Relaxed crystal structures

Cu5MoO4 (P4/mmm), relaxed in r2SCAN:
{"group": "P4/mmm", "cell": {"a": 3.717, "c": 9.179}, "sites": [["Cu", "1a", 0, 0, 0], ["Cu", "4i", 0, 0.5, 0.1659], ["Mo", "1b", 0, 0, 0.5], ["O", "2e", 0, 0.5, 0.5], ["O", "2g", 0, 0, 0.2809]]}

Cu5MoO4 (P-3), relaxed in r2SCAN:
{"group": "P-3", "cell": {"a": 5.421, "c": 10.578}, "sites": [["Cu", "2d", "1/3", "2/3", 0.0635], ["Cu", "6g", 0.8981, 0.2058, 0.0944], ["Cu", "2d", "1/3", "2/3", 0.3], ["Mo", "2d", "2/3", "1/3", 0.3416], ["O", "2d", "2/3", "1/3", 0.5055], ["O", "6g", 0.9628, 0.3068, 0.2786]]}

Cu5MoO4 (P-1), relaxed in r2SCAN:
{"group": "P-1", "cell": {"a": 4.566, "b": 10.393, "c": 4.923, "alpha": 96.04, "beta": 93.01, "gamma": 94.24}, "sites": [["Mo", "2i", 0.0489, 0.0918, 0.276], ["Cu", "2i", 0.5537, 0.1937, 0.8045], ["O", "2i", 0.3011, 0.2116, 0.4835], ["O", "2i", 0.8015, 0.2073, 0.1361], ["O", "2i", 0.7917, 0.0596, 0.5755], ["O", "2i", 0.2417, 0.059, 0.9625], ["Cu", "2i", 0.3343, 0.4018, 0.4974], ["Cu", "2i", 0.8125, 0.3942, 0.2232], ["Cu", "2i", 0.3238, 0.4056, -0.013], ["Cu", "2i", 0.8405, 0.4142, 0.7291]]}

Cu5MoO4 (P-1), relaxed in r2SCAN:
{"group": "P-1", "cell": {"a": 4.904, "b": 38.406, "c": 4.92, "alpha": 88.55, "beta": 94.59, "gamma": 86.33}, "sites": [["Mo", "2i", 0.0094, 0.0487, 0.7242], ["Mo", "2i", 0.1459, 0.1005, 0.2229], ["Mo", "2i", 0.1613, 0.1977, 0.6648], ["Mo", "2i", 0.2711, 0.2486, 0.1695], ["Cu", "2i", 0.5059, 0.0221, 0.243], ["Cu", "2i", 0.6498, 0.1272, 0.7036], ["Cu", "2i", 0.6606, 0.1713, 0.1894], ["Cu", "2i", 0.7436, 0.2736, 0.68], ["O", "2i", 0.7715, 0.0224, 0.5574], ["O", "2i", 0.2834, 0.0176, 0.8959], ["O", "2i", 0.263, 0.0554, 0.4076], ["O", "2i", 0.8503, 0.0613, 0.016], ["O", "2i", 0.3838, 0.1269, 0.3889], ["O", "2i", 0.8719, 0.1316, 0.0513], ["O", "2i", 0.8924, 0.0937, 0.5392], ["O", "2i", 0.3051, 0.088, 0.9309], ["O", "2i", 0.9266, 0.1705, 0.5087], ["O", "2i", 0.4435, 0.1677, 0.8391], ["O", "2i", 0.4222, 0.2049, 0.3581], ["O", "2i", 1.0149, 0.2103, 0.9693], ["O", "2i", 0.4772, 0.279, 0.3611], ["O", "2i", 0.9925, 0.2793, 1.0032], ["O", "2i", 1.028, 0.2411, 0.4836], ["O", "2i", 0.4637, 0.2408, 0.8845], ["Cu", "2i", 0.464, 0.329, 0.4213], ["Cu", "2i", 0.9601, 0.3303, 0.4144], ["Cu", "2i", 0.4667, 0.3307, 0.9157], ["Cu", "2i", 0.9648, 0.3288, 0.9104], ["Cu", "2i", 0.189, 0.3773, 0.1541], ["Cu", "2i", 0.6889, 0.378, 0.1545], ["Cu", "2i", 0.1884, 0.3775, 0.6538], ["Cu", "2i", 0.6889, 0.3777, 0.6541], ["Cu", "2i", 0.413, 0.4265, 0.3919], ["Cu", "2i", 0.9137, 0.4268, 0.3931], ["Cu", "2i", 0.4127, 0.4267, 0.8917], ["Cu", "2i", 0.9136, 0.4265, 0.8931], ["Cu", "2i", 0.1378, 0.4756, 0.1308], ["Cu", "2i", 0.6376, 0.4754, 0.1306], ["Cu", "2i", 0.1379, 0.4756, 0.6311], ["Cu", "2i", 0.6377, 0.4756, 0.6307]]}

Cu5MoO4 (P-1), relaxed in r2SCAN:
{"group": "P-1", "cell": {"a": 4.553, "b": 40.18, "c": 4.931, "alpha": 89.14, "beta": 92.3, "gamma": 88.35}, "sites": [["Mo", "2i", 0.0089, 0.0475, 0.7288], ["Mo", "2i", 0.1217, 0.0978, 0.224], ["Mo", "2i", 0.1377, 0.1928, 0.6804], ["Mo", "2i", 0.2245, 0.242, 0.1808], ["Cu", "2i", 0.512, 0.0223, 0.237], ["Cu", "2i", 0.6181, 0.123, 0.7162], ["Cu", "2i", 0.643, 0.1676, 0.1902], ["Cu", "2i", 0.7034, 0.2673, 0.6872], ["O", "2i", 0.7649, 0.0208, 0.5625], ["O", "2i", 0.2839, 0.0181, 0.894], ["O", "2i", 0.2668, 0.0553, 0.4051], ["O", "2i", 0.8272, 0.0587, 0.0276], ["O", "2i", 0.366, 0.1245, 0.39], ["O", "2i", 0.8466, 0.1272, 0.0589], ["O", "2i", 0.864, 0.09, 0.5476], ["O", "2i", 0.3035, 0.0867, 0.925], ["O", "2i", 0.8972, 0.1656, 0.5173], ["O", "2i", 0.4152, 0.1636, 0.8459], ["O", "2i", 0.4005, 0.2008, 0.3602], ["O", "2i", 0.9566, 0.2039, 0.9845], ["O", "2i", 0.4505, 0.2718, 0.3612], ["O", "2i", 0.9494, 0.2715, 1.013], ["O", "2i", 0.978, 0.2337, 0.4946], ["O", "2i", 0.4247, 0.233, 0.8816], ["Cu", "2i", 0.4406, 0.3207, 0.3194], ["Cu", "2i", 0.439, 0.3232, 0.8139], ["Cu", "2i", 0.9328, 0.3201, 0.0577], ["Cu", "2i", 0.9401, 0.3233, 0.5617], ["Cu", "2i", 0.7388, 0.3718, 0.292], ["Cu", "2i", 0.7439, 0.3729, 0.7965], ["Cu", "2i", 0.2367, 0.3714, 0.0496], ["Cu", "2i", 0.2441, 0.3728, 0.5459], ["Cu", "2i", 0.0439, 0.4233, 0.278], ["Cu", "2i", 0.0465, 0.4234, 0.779], ["Cu", "2i", 0.5425, 0.4233, 0.0281], ["Cu", "2i", 0.547, 0.4234, 0.5276], ["Cu", "2i", 0.3482, 0.4744, 0.2602], ["Cu", "2i", 0.3486, 0.4745, 0.7598], ["Cu", "2i", 0.8478, 0.4745, 0.01], ["Cu", "2i", 0.8487, 0.4745, 0.5103]]}

Cu5MoO4 (C2/c), relaxed in r2SCAN:
{"group": "C2/c", "cell": {"a": 9.317, "b": 14.57, "c": 4.624, "beta": 90.09}, "sites": [["Cu", "4e", 0, 0.0011, 0.25], ["Cu", "8f", 0.0623, 0.1424, 0.5047], ["Cu", "8f", 0.1827, 0.0847, -0.0015], ["Mo", "4e", 0, 0.3423, 0.25], ["O", "8f", 0.0995, 0.2703, 0.4856], ["O", "8f", 0.1223, 0.411, 0.0489]]}

Cu5MoO4 (P-1), relaxed in r2SCAN:
{"group": "P-1", "cell": {"a": 4.572, "b": 11.994, "c": 4.93, "alpha": 84.87, "beta": 93.11, "gamma": 95.06}, "sites": [["Mo", "2i", 0.0364, 0.166, 0.6802], ["Cu", "2i", 0.4755, 0.0894, 0.2505], ["O", "2i", 0.7589, 0.0721, 0.5363], ["O", "2i", 0.2472, 0.0914, 0.9312], ["O", "2i", 0.2765, 0.227, 0.4209], ["O", "2i", 0.8736, 0.2795, 0.822], ["Cu", "2i", 0.3357, 0.3896, 0.325], ["Cu", "2i", 0.367, 0.444, 0.8149], ["Cu", "2i", 0.863, 0.403, 0.0638], ["Cu", "2i", 0.8296, 0.4241, 0.5628]]}

Cu5MoO4 (P-1), relaxed in r2SCAN:
{"group": "P-1", "cell": {"a": 4.633, "b": 10.071, "c": 4.896, "alpha": 93.29, "beta": 91.43, "gamma": 96.2}, "sites": [["Mo", "2i", 0.0158, 0.0993, 0.2606], ["Cu", "2i", 0.5457, 0.1842, 0.7641], ["O", "2i", 0.279, 0.2291, 0.4501], ["O", "2i", 0.7979, 0.2183, 0.1066], ["O", "2i", 0.7844, 0.055, 0.5591], ["O", "2i", 0.2358, 0.0612, 0.9537], ["Cu", "2i", 0.3055, 0.3951, 0.7265], ["Cu", "2i", 0.8148, 0.4045, 0.4998], ["Cu", "2i", 0.3299, 0.4037, 0.2257], ["Cu", "2i", 0.8151, 0.4028, 0.994]]}

Cu5MoO4 (P21/c), relaxed in r2SCAN:
{"group": "P2_1/c", "cell": {"a": 33.155, "b": 5.648, "c": 5.128, "beta": 90.75}, "sites": [["Cu", "2a", 0, 0, 0], ["Cu", "2c", 0, 0, 0.5], ["Cu", "4e", 0.0482, 0.2497, 0.2541], ["Cu", "4e", 0.0481, 0.7501, 0.254], ["Cu", "4e", 0.0958, -0.0011, 0.0071], ["Cu", "4e", 0.0958, -0.0005, 0.5091], ["Cu", "4e", 0.1441, 0.7406, 0.764], ["Cu", "4e", 0.1439, 0.2468, 0.2615], ["Cu", "4e", 0.3184, 0.6354, 0.4354], ["Cu", "4e", 0.3247, 0.136, 0.4273], ["Cu", "4e", 0.4966, 0.1397, 0.7666], ["Mo", "4e", 0.2324, 0.5667, 0.0904], ["Mo", "4e", 0.4108, 0.0678, 0.0928], ["O", "4e", 0.1958, 0.135, 0.6991], ["O", "4e", 0.2003, 0.6615, 0.7922], ["O", "4e", 0.2636, 0.647, 0.3991], ["O", "4e", 0.271, 0.1159, 0.4698], ["O", "4e", 0.3723, 0.6233, 0.4804], ["O", "4e", 0.3796, 0.1532, 0.3957], ["O", "4e", 0.4415, 0.1503, 0.786], ["O", "4e", 0.4492, 0.6215, 0.7103]]}
